Relaxed structures from a DFT study of an O vacancy holding one H in amorphous Ga-Zn oxide (Ga:Zn = 1:5)

They can include metastable forms and reference structures, such as a clean host or a free molecule. Learned potentials proposed many of the starting structures, and made any amorphous part.

A periodic cell (Ga12HO77Zn60, charge +1), relaxed in r2SCAN:
150
Lattice="12.4306 0 0 0 12.4306 0 0 0 12.4306" pbc="T T T"
O 6.327 6.442 0.078
O 4.755 3.254 0.184
Zn 4.966 5.206 0.695
Ga 7.661 7.524 0.712
O 9.174 6.5 0.756
Zn 5.868 1.779 0.888
Zn 3.163 2.461 0.92
O 5.54 10.405 0.861
Zn 0.342 1.651 0.958
Ga 3.959 11.34 0.986
Zn 9.994 3.016 1.067
Zn 0.501 7.15 1.114
O 0.857 9.087 1.141
O 4.189 0.736 1.412
Zn 10.134 12.041 1.359
O 9.996 10.031 1.559
O 11.875 0.219 1.898
O 1.629 2.77 2.02
O 3.845 7.889 1.987
O 11.14 4.206 2.244
Zn 10.322 6.037 2.222
Zn 11.697 9.442 2.212
O 8.353 12.083 2.17
O 7.328 8.475 2.267
Zn 5.362 9.078 2.329
Zn 2.326 9.084 2.449
Zn 0.637 4.38 2.47
O 4.6 4.984 2.52
O 1.645 6.033 2.505
O 11.596 7.442 2.622
O 3.164 10.828 2.554
Zn 8.359 10.183 2.728
O 6.266 1.913 2.804
O 8.995 2.64 2.761
Ga 3.483 6.393 2.949
Ga 7.977 1.139 3.134
Zn 4.692 0.713 3.208
Zn 5.541 3.658 3.521
Ga 12.267 12.424 3.681
O 9.086 6.054 3.76
Zn 2.013 2.38 3.927
Zn 8.549 4.188 3.879
Zn 7.916 7.569 3.894
O 12.008 10.554 3.935
Zn 11.039 2.924 4.017
Zn 0.457 6.959 3.967
O 5.345 9.641 4.182
O 1.483 0.582 4.267
O 1.767 8.329 4.276
O 0.527 3.615 4.407
Zn 3.808 10.744 4.431
O 10.939 1.013 4.482
O 3.836 3.041 4.504
O 8.744 9.284 4.646
O 7.962 0.369 4.843
O 3.99 6.542 4.753
Zn 10.495 9.773 4.822
O 4.848 0.091 4.942
O 6.883 4.088 4.88
Zn 5.198 8.146 5.3
O 10.015 3.964 5.378
Zn 10.195 5.91 5.375
Zn 0.908 9.671 5.386
Zn 3.946 4.729 5.54
O 12.172 6.179 5.641
O 6.925 7.252 5.572
Ga 6.472 0.088 5.824
Zn 9.68 0.544 5.81
O 2.494 10.74 5.837
Zn 4.451 1.945 5.935
Ga 0.664 4.539 5.976
Zn 2.575 7.246 5.981
Zn 1.813 0.108 6.133
Zn 6.556 5.528 6.276
Zn 7.784 3.13 6.427
O 2.293 5.225 6.442
O 11.578 9.43 6.394
Zn 8.333 8.239 6.534
O 6.242 1.839 6.665
O 9.774 6.995 6.94
O 3.047 1.369 7.033
O 9.23 1.981 7.04
O 0.147 0.053 7.096
Zn 11.724 7.626 7.131
O 4.399 8.319 7.076
Zn 10.54 3.409 7.224
O 1.548 8.341 7.19
O 4.969 4.79 7.318
Zn 11.437 11.066 7.343
O 0.131 3.477 7.411
Zn 3.043 9.707 7.383
O 6.553 11.709 7.472
O 7.787 4.734 7.645
O 9.608 11.647 7.569
Zn 0.179 1.574 8.208
Zn 3.296 4.973 8.242
O 7.627 8.849 8.273
Zn 8.075 10.702 8.265
Zn 6.711 1.218 8.39
Zn 9.356 5.715 8.404
Zn 5.666 8.085 8.411
Zn 9.687 0.923 8.605
Ga 3.334 1.531 8.775
Zn 0.072 4.947 8.938
O 3.561 10.744 8.917
O 10.551 4.301 8.973
Zn 6.375 4.722 8.991
O 11.994 6.965 8.954
Zn 1.459 7.708 9.008
Zn 5.361 11.245 8.988
O 1.96 5.828 9.21
O 4.971 0.866 9.449
O 1.683 1.139 9.502
O 6.366 6.662 9.504
O 8.104 1.303 9.648
O 11.205 1.459 9.58
O 3.29 3.225 9.626
Zn 7.953 7.838 9.97
O 9.471 6.617 10.23
O 6.964 11.11 10.165
H 5.199 1.054 10.385
O 1.815 8.808 10.537
O 4.948 8.852 10.492
Ga 3.333 9.783 10.504
Ga 1.681 2.718 10.582
Zn 10.865 3.166 10.633
Ga 11.254 7.25 10.634
O 0.429 3.968 10.652
Zn 7.379 2.954 10.781
Zn 4.802 3.913 10.765
Zn 5.099 6.972 11.045
Ga 7.864 0.055 11.068
Zn 11.167 0.321 11.204
Zn 1.825 5.758 11.152
O 11.079 8.963 11.16
Zn 1.776 12.331 11.158
O 0.125 11.513 11.374
O 3.766 5.593 11.493
Zn 6.265 9.889 11.616
O 9.026 3.557 11.707
Zn 8.978 5.408 11.664
O 7.908 8.779 11.734
Zn 0.42 9.658 11.703
O 3.233 11.188 11.727
O 9.44 11.832 11.747
O 6.733 1.3 11.768
O 0.127 6.494 11.794
O 1.904 1.673 12.066
Zn 9.627 9.783 12.062
O 11.173 2.022 12.321

A periodic cell (Ga12HO77Zn60, charge +1), relaxed in HSE06:
150
Lattice="12.4306 0 0 0 12.4306 0 0 0 12.4306" pbc="T T T"
O 6.326 6.439 0.087
O 4.744 3.253 0.196
Zn 4.957 5.207 0.703
Ga 7.653 7.524 0.718
O 9.158 6.498 0.761
Zn 5.861 1.782 0.877
Zn 3.157 2.429 0.923
O 5.535 10.402 0.861
Zn 0.341 1.633 0.961
Ga 3.96 11.332 0.982
Zn 10.003 3.027 1.063
Zn 0.498 7.161 1.107
O 0.853 9.093 1.135
O 4.201 0.721 1.407
Zn 10.128 12.03 1.362
O 9.995 10.026 1.556
O 11.873 0.204 1.905
O 1.626 2.758 2.02
O 3.837 7.887 1.989
O 11.144 4.211 2.241
Zn 10.317 6.042 2.219
Zn 11.7 9.447 2.216
O 8.358 12.081 2.188
O 7.322 8.471 2.268
Zn 5.354 9.078 2.333
Zn 2.323 9.087 2.442
Zn 0.642 4.37 2.466
O 4.604 4.998 2.531
O 1.644 6.03 2.499
O 11.595 7.443 2.611
O 3.172 10.827 2.55
Zn 8.366 10.174 2.733
O 6.278 1.913 2.794
O 8.996 2.639 2.756
Ga 3.477 6.397 2.951
Ga 7.985 1.143 3.133
Zn 4.739 0.696 3.194
Zn 5.536 3.654 3.52
Ga 12.265 12.417 3.684
O 9.089 6.056 3.758
Zn 2.006 2.377 3.928
Zn 8.557 4.19 3.876
Zn 7.92 7.573 3.895
O 12.002 10.552 3.942
Zn 11.046 2.926 4.019
Zn 0.455 6.959 3.95
O 5.335 9.631 4.186
O 1.471 0.583 4.275
O 1.756 8.329 4.274
O 0.531 3.622 4.408
Zn 3.81 10.745 4.431
O 10.946 1.012 4.481
O 3.838 3.044 4.51
O 8.754 9.285 4.644
O 7.961 0.382 4.844
O 3.977 6.545 4.751
O 4.871 0.088 4.934
O 6.889 4.083 4.87
Zn 10.504 9.766 4.851
Zn 5.198 8.14 5.311
O 10.019 3.963 5.374
Zn 10.197 5.906 5.369
Zn 0.915 9.668 5.397
Zn 3.931 4.735 5.54
O 12.173 6.18 5.632
O 6.925 7.25 5.57
Ga 6.481 0.097 5.83
Zn 9.679 0.562 5.806
O 2.499 10.743 5.839
Zn 4.45 1.925 5.923
Ga 0.657 4.542 5.972
Zn 2.563 7.247 5.975
Zn 1.806 0.104 6.138
Zn 6.563 5.519 6.26
Zn 7.781 3.131 6.428
O 2.28 5.227 6.441
O 11.586 9.437 6.415
Zn 8.326 8.228 6.538
O 6.242 1.839 6.666
O 9.773 6.991 6.931
O 3.054 1.365 7.037
O 9.234 1.986 7.041
O 0.147 0.044 7.109
Zn 11.714 7.622 7.127
O 4.412 8.329 7.085
Zn 10.542 3.412 7.223
O 1.56 8.351 7.191
O 4.961 4.801 7.308
O 0.131 3.48 7.403
Zn 3.055 9.71 7.38
Zn 11.441 11.059 7.39
O 6.554 11.718 7.474
O 7.792 4.737 7.635
O 9.613 11.643 7.58
Zn 0.179 1.568 8.212
Zn 3.28 4.963 8.232
O 7.635 8.857 8.274
Zn 8.069 10.712 8.272
Zn 6.699 1.221 8.395
Zn 9.36 5.717 8.403
Zn 5.671 8.099 8.425
Zn 9.678 0.925 8.601
Ga 3.33 1.542 8.772
Zn 0.071 4.946 8.941
O 11.99 6.969 8.949
O 3.57 10.737 8.926
O 10.556 4.307 8.967
Zn 6.366 4.74 8.966
Zn 1.451 7.708 9.001
Zn 5.359 11.261 8.992
O 1.956 5.833 9.207
O 4.963 0.88 9.451
O 1.689 1.145 9.501
O 6.367 6.669 9.51
O 8.098 1.292 9.646
O 11.198 1.46 9.574
O 3.28 3.225 9.623
Zn 7.954 7.842 9.973
O 9.475 6.623 10.227
O 6.955 11.114 10.174
H 5.197 1.065 10.381
O 1.817 8.813 10.526
O 4.942 8.847 10.501
Ga 3.333 9.778 10.506
Ga 1.68 2.71 10.583
Zn 10.873 3.163 10.633
Ga 11.256 7.257 10.625
O 0.439 3.964 10.653
Zn 7.406 2.942 10.795
Zn 4.781 3.912 10.779
Ga 7.864 0.051 11.068
Zn 1.819 5.758 11.143
Zn 5.106 6.964 11.053
O 11.075 8.966 11.142
Zn 11.165 0.322 11.199
Zn 1.78 12.326 11.153
O 0.126 11.516 11.354
O 3.762 5.593 11.5
Zn 6.261 9.88 11.619
O 9.046 3.574 11.704
Zn 8.973 5.424 11.663
O 7.905 8.775 11.741
Zn 0.418 9.662 11.689
O 3.23 11.178 11.729
O 9.437 11.831 11.743
O 6.755 1.297 11.778
O 0.12 6.499 11.788
O 1.901 1.667 12.06
Zn 9.628 9.779 12.062
O 11.176 2.014 12.325

A periodic cell (Ga12HO77Zn60, charge +1), relaxed in r2SCAN:
150
Lattice="12.4306 0 0 0 12.4306 0 0 0 12.4306" pbc="T T T"
O 4.759 3.214 0.17
O 6.249 6.475 0.167
Zn 4.928 5.15 0.698
Zn 5.864 1.727 0.831
O 9.107 6.555 0.832
Ga 7.58 7.558 0.778
Zn 3.143 2.472 0.906
O 5.603 10.482 0.893
Zn 0.341 1.614 0.96
Ga 4.004 11.388 1.005
Zn 10.001 2.987 1.09
Zn 0.51 7.127 1.124
O 0.885 9.068 1.175
Zn 10.114 12.06 1.314
O 4.187 0.765 1.44
O 10.011 10.028 1.556
O 11.831 0.238 1.952
O 1.619 2.758 2.029
O 11.12 4.228 2.226
Zn 10.321 6.046 2.233
O 3.955 7.974 2.219
Zn 11.696 9.422 2.221
O 8.381 12.075 2.213
O 7.275 8.53 2.352
Zn 5.383 9.258 2.437
Zn 0.612 4.362 2.5
O 4.592 4.979 2.546
Zn 2.315 9.053 2.49
O 1.686 6.021 2.551
O 11.621 7.427 2.633
O 3.338 10.708 2.583
Zn 8.413 10.194 2.738
O 6.304 1.986 2.783
O 9.052 2.583 2.872
Ga 3.525 6.404 3.021
Ga 7.933 1.103 3.186
Zn 4.643 1.026 3.263
Zn 5.612 3.709 3.533
Ga 12.175 12.388 3.733
O 9.104 6.08 3.794
Zn 1.971 2.316 3.93
Zn 8.574 4.208 3.86
Zn 7.949 7.595 3.943
O 11.997 10.506 3.949
Zn 0.475 6.946 3.988
Zn 10.954 2.811 4.09
O 1.424 0.515 4.279
O 1.774 8.325 4.325
O 3.88 2.889 4.438
O 0.456 3.53 4.41
Zn 3.635 10.927 4.446
O 10.824 0.897 4.593
O 5.553 10.004 4.563
O 8.714 9.341 4.683
O 4.054 6.553 4.824
O 4.79 0.107 4.898
O 7.711 0.223 4.864
O 6.919 4.172 4.891
Zn 10.482 9.767 4.866
O 9.984 3.959 5.424
Zn 10.208 5.9 5.406
Zn 5.221 8.233 5.395
Zn 0.878 9.652 5.431
Ga 6.313 11.549 5.432
Zn 3.926 4.627 5.471
O 12.182 6.146 5.649
O 6.92 7.31 5.605
Zn 9.426 0.427 5.83
Zn 4.486 1.729 5.939
O 2.442 10.747 5.907
Ga 0.641 4.481 5.965
Zn 2.587 7.192 6.018
Zn 1.729 0.131 6.182
Zn 6.514 5.588 6.321
Zn 7.867 3.247 6.427
O 2.294 5.151 6.379
O 11.561 9.439 6.438
Zn 8.333 8.228 6.626
O 6.027 2.415 6.935
O 2.916 1.489 6.964
O 9.159 1.964 7.019
O 9.802 7.016 6.954
Zn 11.762 7.623 7.148
O 4.39 8.332 7.138
O 0.096 0.012 7.163
H 5.595 3.303 7.218
O 4.945 4.707 7.239
O 1.527 8.282 7.205
Zn 10.535 3.346 7.255
O 6.413 11.676 7.307
O 0.115 3.447 7.416
Zn 2.991 9.681 7.431
Zn 11.322 11.08 7.378
O 9.49 11.638 7.588
O 7.78 4.836 7.691
Zn 0.162 1.549 8.247
Zn 3.274 4.876 8.216
Zn 6.565 1.165 8.301
O 7.595 8.865 8.326
Zn 7.904 10.761 8.302
Zn 9.404 5.744 8.431
Zn 5.63 8.166 8.528
Zn 9.597 0.939 8.617
Ga 3.365 1.506 8.712
Zn 0.07 4.926 8.931
O 10.549 4.29 8.971
O 11.999 6.948 8.975
Zn 1.47 7.681 9.044
O 3.475 10.687 8.977
Zn 5.218 11.414 9.026
Zn 6.549 4.772 9.19
O 1.965 5.8 9.181
O 4.927 0.876 9.319
O 1.699 1.138 9.483
O 7.977 1.286 9.605
O 11.142 1.448 9.575
O 3.296 3.241 9.581
O 6.354 6.689 9.572
Zn 7.949 7.853 10.02
O 6.892 11.152 10.172
O 9.486 6.649 10.258
O 4.934 8.833 10.546
Ga 1.72 2.707 10.556
O 0.442 3.941 10.641
O 1.811 8.741 10.602
Ga 3.311 9.747 10.564
Zn 10.892 3.16 10.663
Zn 4.831 3.805 10.737
Ga 11.282 7.253 10.655
Zn 7.487 2.926 10.844
Ga 7.856 0.068 11.065
Zn 1.816 5.706 11.137
Zn 5.06 6.945 11.094
Zn 1.82 12.335 11.121
Zn 11.168 0.286 11.182
O 11.106 8.952 11.21
O 0.164 11.523 11.401
O 3.743 5.553 11.514
Zn 6.251 9.914 11.621
O 9.14 3.632 11.721
Zn 9.038 5.472 11.733
Zn 0.436 9.671 11.738
O 9.448 11.777 11.696
O 0.128 6.455 11.815
O 7.878 8.789 11.783
O 3.2 11.139 11.802
O 7.254 1.417 12.112
O 1.899 1.672 12.058
Zn 9.62 9.769 12.062
O 11.165 1.966 12.337

A periodic cell (Ga12HO77Zn60, charge +1), relaxed in HSE06:
150
Lattice="12.4306 0 0 0 12.4306 0 0 0 12.4306" pbc="T T T"
O 4.753 3.216 0.183
O 6.243 6.477 0.178
Zn 4.919 5.153 0.707
Zn 5.864 1.733 0.827
O 9.09 6.55 0.831
Ga 7.574 7.557 0.778
Zn 3.141 2.442 0.909
O 5.595 10.481 0.891
Zn 0.341 1.598 0.963
Ga 4.002 11.384 1.007
Zn 10.017 3.003 1.087
Zn 0.509 7.137 1.115
O 0.884 9.072 1.166
Zn 10.11 12.051 1.318
O 4.197 0.755 1.444
O 10.013 10.026 1.548
O 11.826 0.231 1.964
O 1.617 2.749 2.03
O 11.122 4.249 2.203
Zn 10.314 6.059 2.227
O 3.945 7.972 2.22
Zn 11.701 9.429 2.219
O 8.384 12.074 2.224
O 7.269 8.524 2.347
Zn 5.381 9.244 2.415
Zn 0.609 4.351 2.494
O 1.684 6.016 2.548
Zn 2.312 9.059 2.486
O 4.595 4.995 2.558
O 11.62 7.432 2.62
O 3.335 10.711 2.582
Zn 8.424 10.188 2.741
O 6.32 1.988 2.776
O 9.068 2.576 2.884
Ga 3.518 6.409 3.026
Ga 7.944 1.103 3.188
Zn 4.673 1.027 3.261
Zn 5.612 3.707 3.526
Ga 12.173 12.376 3.738
O 9.107 6.082 3.792
Zn 1.959 2.313 3.928
Zn 8.586 4.208 3.866
Zn 7.955 7.601 3.943
Zn 0.473 6.945 3.968
O 11.998 10.499 3.95
Zn 10.951 2.788 4.114
O 1.41 0.518 4.287
O 1.767 8.321 4.321
O 3.883 2.893 4.434
O 0.448 3.529 4.41
Zn 3.654 10.926 4.445
O 10.826 0.875 4.607
O 5.558 10.013 4.582
O 8.732 9.342 4.661
O 4.045 6.557 4.824
O 4.797 0.113 4.896
O 7.708 0.222 4.861
O 6.925 4.166 4.883
Zn 10.497 9.75 4.885
O 9.989 3.959 5.427
Zn 10.214 5.897 5.398
Zn 5.228 8.239 5.415
Zn 0.889 9.651 5.434
Ga 6.312 11.558 5.44
Zn 3.913 4.635 5.47
O 12.185 6.146 5.637
O 6.921 7.309 5.602
Zn 9.415 0.428 5.838
Zn 4.482 1.733 5.935
O 2.451 10.746 5.9
Ga 0.631 4.481 5.958
Zn 2.574 7.191 6.01
Zn 1.729 0.124 6.184
Zn 6.516 5.578 6.302
Zn 7.859 3.251 6.437
O 2.28 5.148 6.374
O 11.571 9.444 6.451
Zn 8.323 8.204 6.642
O 6.018 2.425 6.941
O 9.806 7.013 6.946
O 2.921 1.485 6.967
O 9.158 1.969 7.02
Zn 11.762 7.621 7.143
O 4.4 8.338 7.149
H 5.588 3.309 7.212
O 4.938 4.707 7.229
O 1.536 8.29 7.205
O 0.106 12.428 7.179
Zn 10.534 3.348 7.259
O 6.415 11.686 7.311
O 0.112 3.449 7.407
Zn 3.001 9.686 7.427
Zn 11.331 11.071 7.415
O 9.498 11.633 7.596
O 7.785 4.847 7.679
Zn 3.257 4.862 8.205
Zn 6.551 1.179 8.312
Zn 0.164 1.539 8.251
O 7.601 8.874 8.329
Zn 7.899 10.77 8.308
Zn 9.412 5.747 8.43
Zn 9.587 0.94 8.614
Zn 5.629 8.184 8.551
Ga 3.359 1.515 8.711
Zn 0.069 4.922 8.934
O 10.552 4.294 8.969
O 11.995 6.95 8.967
Zn 1.464 7.678 9.036
O 3.487 10.678 8.982
Zn 5.215 11.432 9.032
Zn 6.544 4.788 9.17
O 1.962 5.802 9.177
O 4.915 0.886 9.319
O 1.702 1.142 9.485
O 7.974 1.278 9.607
O 11.135 1.45 9.567
O 3.282 3.241 9.58
O 6.355 6.698 9.579
Zn 7.951 7.855 10.024
O 6.888 11.158 10.18
O 9.49 6.653 10.256
Ga 1.717 2.699 10.556
O 0.451 3.938 10.642
Ga 11.285 7.26 10.644
O 1.812 8.749 10.586
O 4.927 8.831 10.555
Ga 3.31 9.747 10.566
Zn 10.899 3.155 10.665
Zn 4.806 3.807 10.75
Zn 7.506 2.912 10.861
Ga 7.858 0.065 11.066
Zn 1.811 5.704 11.126
Zn 5.066 6.939 11.103
Zn 1.823 12.332 11.121
Zn 11.167 0.288 11.175
O 11.101 8.958 11.185
O 0.165 11.527 11.39
O 3.738 5.552 11.52
Zn 6.249 9.91 11.621
O 9.152 3.641 11.722
Zn 9.039 5.48 11.729
Zn 0.433 9.674 11.721
O 9.448 11.778 11.688
O 0.123 6.465 11.805
O 7.875 8.787 11.787
O 3.203 11.135 11.804
O 7.252 1.402 12.114
O 1.899 1.669 12.054
Zn 9.623 9.769 12.059
O 11.17 1.959 12.34

A periodic cell (Ga12HO77Zn60, charge +1), relaxed in r2SCAN:
150
Lattice="12.4306 0 0 0 12.4306 0 0 0 12.4306" pbc="T T T"
O 6.349 6.386 0.056
O 4.752 3.174 0.164
Zn 4.985 5.118 0.669
Ga 7.639 7.508 0.733
Zn 5.841 1.676 0.845
O 9.179 6.531 0.771
Zn 3.14 2.398 0.902
O 5.517 10.378 0.908
Zn 0.328 1.6 0.953
Ga 3.927 11.298 1.021
Zn 9.969 2.979 1.053
Zn 0.511 7.127 1.126
O 0.862 9.063 1.166
O 4.188 0.695 1.419
Zn 10.111 12.02 1.364
O 9.995 9.996 1.609
O 11.867 0.164 1.897
O 1.615 2.74 2.006
O 3.838 7.871 2.004
O 11.126 4.185 2.237
Zn 10.321 6.018 2.226
Zn 11.704 9.419 2.24
O 8.361 12.039 2.235
O 7.303 8.447 2.295
Zn 5.345 9.06 2.379
Zn 0.625 4.352 2.457
O 4.636 4.975 2.507
O 1.654 6 2.523
Zn 2.319 9.059 2.491
O 11.604 7.411 2.631
O 3.145 10.808 2.598
O 6.246 1.892 2.812
O 8.981 2.626 2.76
Zn 8.354 10.15 2.763
Ga 3.499 6.362 2.95
Ga 7.952 1.126 3.135
Zn 4.685 0.722 3.234
Zn 5.541 3.623 3.512
Ga 12.242 12.402 3.685
Zn 8.533 4.182 3.85
O 9.072 6.044 3.758
Zn 1.992 2.354 3.919
Zn 7.891 7.545 3.922
Zn 11.008 2.911 4
Zn 0.453 6.926 3.978
O 12.003 10.53 3.966
O 1.464 0.557 4.246
O 5.319 9.618 4.226
O 1.751 8.304 4.305
O 0.506 3.596 4.4
O 10.916 1.002 4.476
O 3.829 3.006 4.476
Zn 3.805 10.755 4.47
O 8.733 9.254 4.686
O 3.995 6.507 4.769
Zn 10.486 9.756 4.837
O 7.933 0.43 4.882
O 6.877 4.092 4.884
O 4.836 0.101 4.977
O 9.978 3.951 5.378
Zn 10.168 5.896 5.379
Zn 5.189 8.138 5.363
Zn 0.9 9.653 5.427
Zn 3.898 4.677 5.51
O 6.917 7.238 5.612
O 12.145 6.157 5.653
Zn 9.671 0.551 5.827
Ga 6.456 0.132 5.885
O 2.479 10.744 5.868
Zn 4.408 1.932 5.966
Ga 0.64 4.511 5.971
Zn 2.554 7.216 5.971
Zn 1.775 0.115 6.121
Zn 6.498 5.51 6.266
Zn 7.798 3.113 6.378
O 2.272 5.202 6.433
O 11.553 9.406 6.425
Zn 8.322 8.262 6.551
O 6.212 1.891 6.709
O 2.891 1.496 6.98
O 9.73 6.969 6.955
O 0.092 0.042 7.059
O 9.216 2.003 7.058
Zn 11.686 7.6 7.141
O 4.431 8.308 7.143
Zn 10.547 3.398 7.219
O 1.557 8.327 7.185
O 4.926 4.668 7.32
O 0.117 3.463 7.413
Zn 3.055 9.69 7.386
Zn 11.395 11.053 7.353
O 6.474 11.72 7.509
O 9.582 11.679 7.561
O 7.673 4.762 7.728
Zn 0.151 1.54 8.201
Zn 3.218 4.874 8.237
O 7.663 8.935 8.302
Zn 8.012 10.812 8.266
Zn 9.343 5.692 8.417
Zn 6.517 1.264 8.51
Zn 5.674 8.396 8.527
Zn 9.618 0.947 8.631
Ga 3.311 1.497 8.728
Zn 6.202 4.08 8.788
Zn 0.06 4.933 8.941
H 6.819 6.168 8.9
O 10.536 4.298 8.961
O 11.993 6.96 8.955
Zn 1.461 7.697 8.995
O 3.547 10.649 8.971
Zn 5.248 11.453 9.137
O 1.937 5.817 9.208
O 4.86 0.913 9.424
O 1.651 1.098 9.476
O 6.468 6.829 9.519
O 11.172 1.442 9.578
O 3.195 3.231 9.58
O 8.027 1.254 9.676
Zn 8.12 8.027 9.991
O 9.485 6.657 10.216
O 6.895 11.147 10.266
O 4.97 8.784 10.52
Ga 3.326 9.703 10.545
Ga 1.635 2.667 10.556
Zn 10.88 3.151 10.643
O 0.396 3.933 10.646
Ga 11.291 7.234 10.646
O 1.827 8.7 10.593
Zn 4.74 3.732 10.737
Zn 7.494 2.879 10.862
Ga 7.886 0.037 11.145
Zn 1.837 5.74 11.145
Zn 5.076 6.922 11.086
Zn 1.815 12.293 11.11
Zn 11.184 0.278 11.192
O 11.096 8.935 11.194
O 0.155 11.477 11.329
O 3.786 5.523 11.472
O 9.113 3.63 11.679
Zn 9.005 5.468 11.665
Zn 0.442 9.642 11.73
Zn 6.252 9.897 11.668
O 9.482 11.761 11.749
O 0.136 6.45 11.811
O 7.905 8.797 11.785
O 3.202 11.1 11.769
O 1.881 1.63 12.047
Zn 9.659 9.756 12.116
O 7.272 1.404 12.167
O 11.154 1.967 12.33

A periodic cell (Ga12HO77Zn60, charge +1), relaxed in HSE06:
150
Lattice="12.4306 0 0 0 12.4306 0 0 0 12.4306" pbc="T T T"
O 6.355 6.382 0.059
O 4.747 3.177 0.177
Zn 4.981 5.122 0.678
Ga 7.636 7.508 0.735
Zn 5.846 1.691 0.839
O 9.165 6.526 0.775
Zn 3.142 2.365 0.905
O 5.516 10.372 0.904
Zn 0.331 1.584 0.956
Ga 3.934 11.291 1.013
Zn 9.983 2.991 1.053
Zn 0.506 7.139 1.118
O 0.856 9.071 1.16
O 4.208 0.681 1.412
Zn 10.105 12.01 1.369
O 9.993 9.993 1.606
O 11.863 0.156 1.906
O 1.617 2.728 2.006
O 3.83 7.87 2.002
O 11.132 4.191 2.235
Zn 10.317 6.022 2.224
Zn 11.706 9.425 2.244
O 7.299 8.441 2.291
O 8.366 12.04 2.258
Zn 5.338 9.06 2.38
Zn 0.633 4.342 2.453
O 4.641 4.99 2.516
O 1.653 5.998 2.515
Zn 2.317 9.065 2.483
O 11.601 7.414 2.618
O 3.157 10.807 2.59
O 6.259 1.896 2.806
O 8.986 2.626 2.761
Zn 8.359 10.143 2.768
Ga 3.492 6.367 2.95
Ga 7.962 1.132 3.14
Zn 4.733 0.701 3.219
Zn 5.536 3.623 3.515
Ga 12.238 12.396 3.69
O 9.074 6.045 3.756
Zn 1.985 2.351 3.92
Zn 8.541 4.182 3.858
Zn 7.896 7.547 3.92
Zn 11.015 2.911 4.003
Zn 0.451 6.928 3.959
O 11.996 10.528 3.971
O 5.311 9.61 4.226
O 1.45 0.558 4.255
O 1.739 8.307 4.301
O 0.51 3.602 4.399
O 10.92 1 4.479
O 3.829 3.012 4.48
Zn 3.807 10.756 4.468
O 8.743 9.255 4.683
O 3.98 6.511 4.764
O 7.927 0.446 4.889
O 6.881 4.087 4.881
Zn 10.495 9.75 4.866
O 4.856 0.1 4.97
O 9.987 3.954 5.376
Zn 10.171 5.895 5.372
Zn 5.188 8.132 5.366
Zn 0.907 9.652 5.439
Zn 3.878 4.686 5.51
O 12.146 6.162 5.642
O 6.916 7.237 5.605
Zn 9.666 0.566 5.827
Ga 6.46 0.144 5.896
O 2.485 10.747 5.869
Zn 4.404 1.916 5.951
Ga 0.63 4.516 5.966
Zn 2.539 7.218 5.963
Zn 1.767 0.111 6.126
Zn 6.503 5.507 6.255
Zn 7.784 3.113 6.392
O 2.255 5.207 6.43
O 11.56 9.414 6.446
Zn 8.314 8.253 6.55
O 6.204 1.892 6.721
O 9.727 6.966 6.946
O 2.9 1.487 6.983
O 0.091 0.031 7.074
O 9.217 2.011 7.059
Zn 11.673 7.597 7.136
O 4.443 8.317 7.145
Zn 10.548 3.401 7.218
O 1.568 8.339 7.185
O 4.913 4.685 7.304
O 0.115 3.468 7.404
Zn 3.068 9.694 7.383
Zn 11.396 11.049 7.401
O 6.472 11.729 7.514
O 9.582 11.676 7.572
O 7.669 4.773 7.725
Zn 0.152 1.534 8.205
Zn 3.198 4.868 8.226
O 7.668 8.938 8.302
Zn 8.003 10.815 8.267
Zn 9.345 5.696 8.419
Zn 6.506 1.254 8.521
Zn 5.677 8.389 8.533
Zn 9.608 0.951 8.627
Ga 3.308 1.507 8.726
Zn 6.181 4.102 8.769
Zn 0.057 4.931 8.944
H 6.833 6.172 8.889
O 11.987 6.963 8.949
O 10.537 4.304 8.956
Zn 1.452 7.697 8.987
O 3.558 10.634 8.979
O 1.931 5.821 9.207
Zn 5.241 11.467 9.152
O 4.846 0.92 9.429
O 1.655 1.105 9.475
O 6.476 6.821 9.511
O 11.164 1.443 9.572
O 3.186 3.233 9.577
O 8.024 1.246 9.68
Zn 8.121 8.025 9.992
O 9.489 6.66 10.216
O 6.889 11.152 10.277
O 4.967 8.773 10.524
Ga 3.328 9.694 10.547
Ga 1.635 2.661 10.557
Zn 10.89 3.148 10.644
O 0.403 3.928 10.646
Ga 11.293 7.242 10.638
O 1.829 8.702 10.583
Zn 4.715 3.736 10.752
Zn 7.525 2.863 10.877
Ga 7.888 0.032 11.146
Zn 1.833 5.745 11.136
Zn 5.087 6.912 11.09
Zn 1.821 12.289 11.106
Zn 11.184 0.279 11.188
O 11.091 8.939 11.174
O 0.159 11.481 11.312
O 3.783 5.526 11.48
O 9.13 3.642 11.681
Zn 8.999 5.478 11.664
Zn 0.44 9.645 11.715
Zn 6.251 9.886 11.666
O 9.481 11.76 11.747
O 0.129 6.457 11.804
O 7.906 8.791 11.786
O 3.204 11.089 11.769
O 1.883 1.627 12.041
Zn 9.662 9.754 12.116
O 7.278 1.39 12.171
O 11.161 1.961 12.334
